Relaxed crystal structures

CaAu2 (P6/mmm), relaxed in r2SCAN:
{"group": "P6/mmm", "cell": {"a": 4.694, "c": 3.551}, "sites": [["Ca", "1a", 0, 0, 0], ["Au", "2d", "1/3", "2/3", 0.5]]}

CaAu2 (I4/mmm), relaxed in PBEsol:
{"group": "I4/mmm", "cell": {"a": 3.685, "c": 9.071}, "sites": [["Ca", "2a", 0, 0, 0], ["Au", "4e", 0, 0, 0.3296]]}

CaAu5 (P6/mmm), relaxed in PBEsol:
{"group": "P6/mmm", "cell": {"a": 5.503, "c": 4.602}, "sites": [["Ca", "1a", 0, 0, 0], ["Au", "2c", "1/3", "2/3", 0], ["Au", "3g", 0.5, 0, 0.5]]}

CaAu (Pm-3m), relaxed in PBEsol:
{"group": "Pm-3m", "cell": {"a": 3.569}, "sites": [["Ca", "1a", 0, 0, 0], ["Au", "1b", 0.5, 0.5, 0.5]]}

Ca3Au5 (P-62m), relaxed in PBEsol:
{"group": "P-62m", "cell": {"a": 7.155, "c": 3.998}, "sites": [["Ca", "3g", 0.6256, 0, 0.5], ["Au", "3f", 0.2316, 0, 0], ["Au", "2c", "1/3", "2/3", 0]]}

Ca2Au3 (I4/mmm), relaxed in r2SCAN:
{"group": "I4/mmm", "cell": {"a": 3.675, "c": 16.487}, "sites": [["Ca", "4e", 0, 0, 0.3922], ["Au", "2a", 0, 0, 0], ["Au", "4e", 0, 0, 0.2045]]}
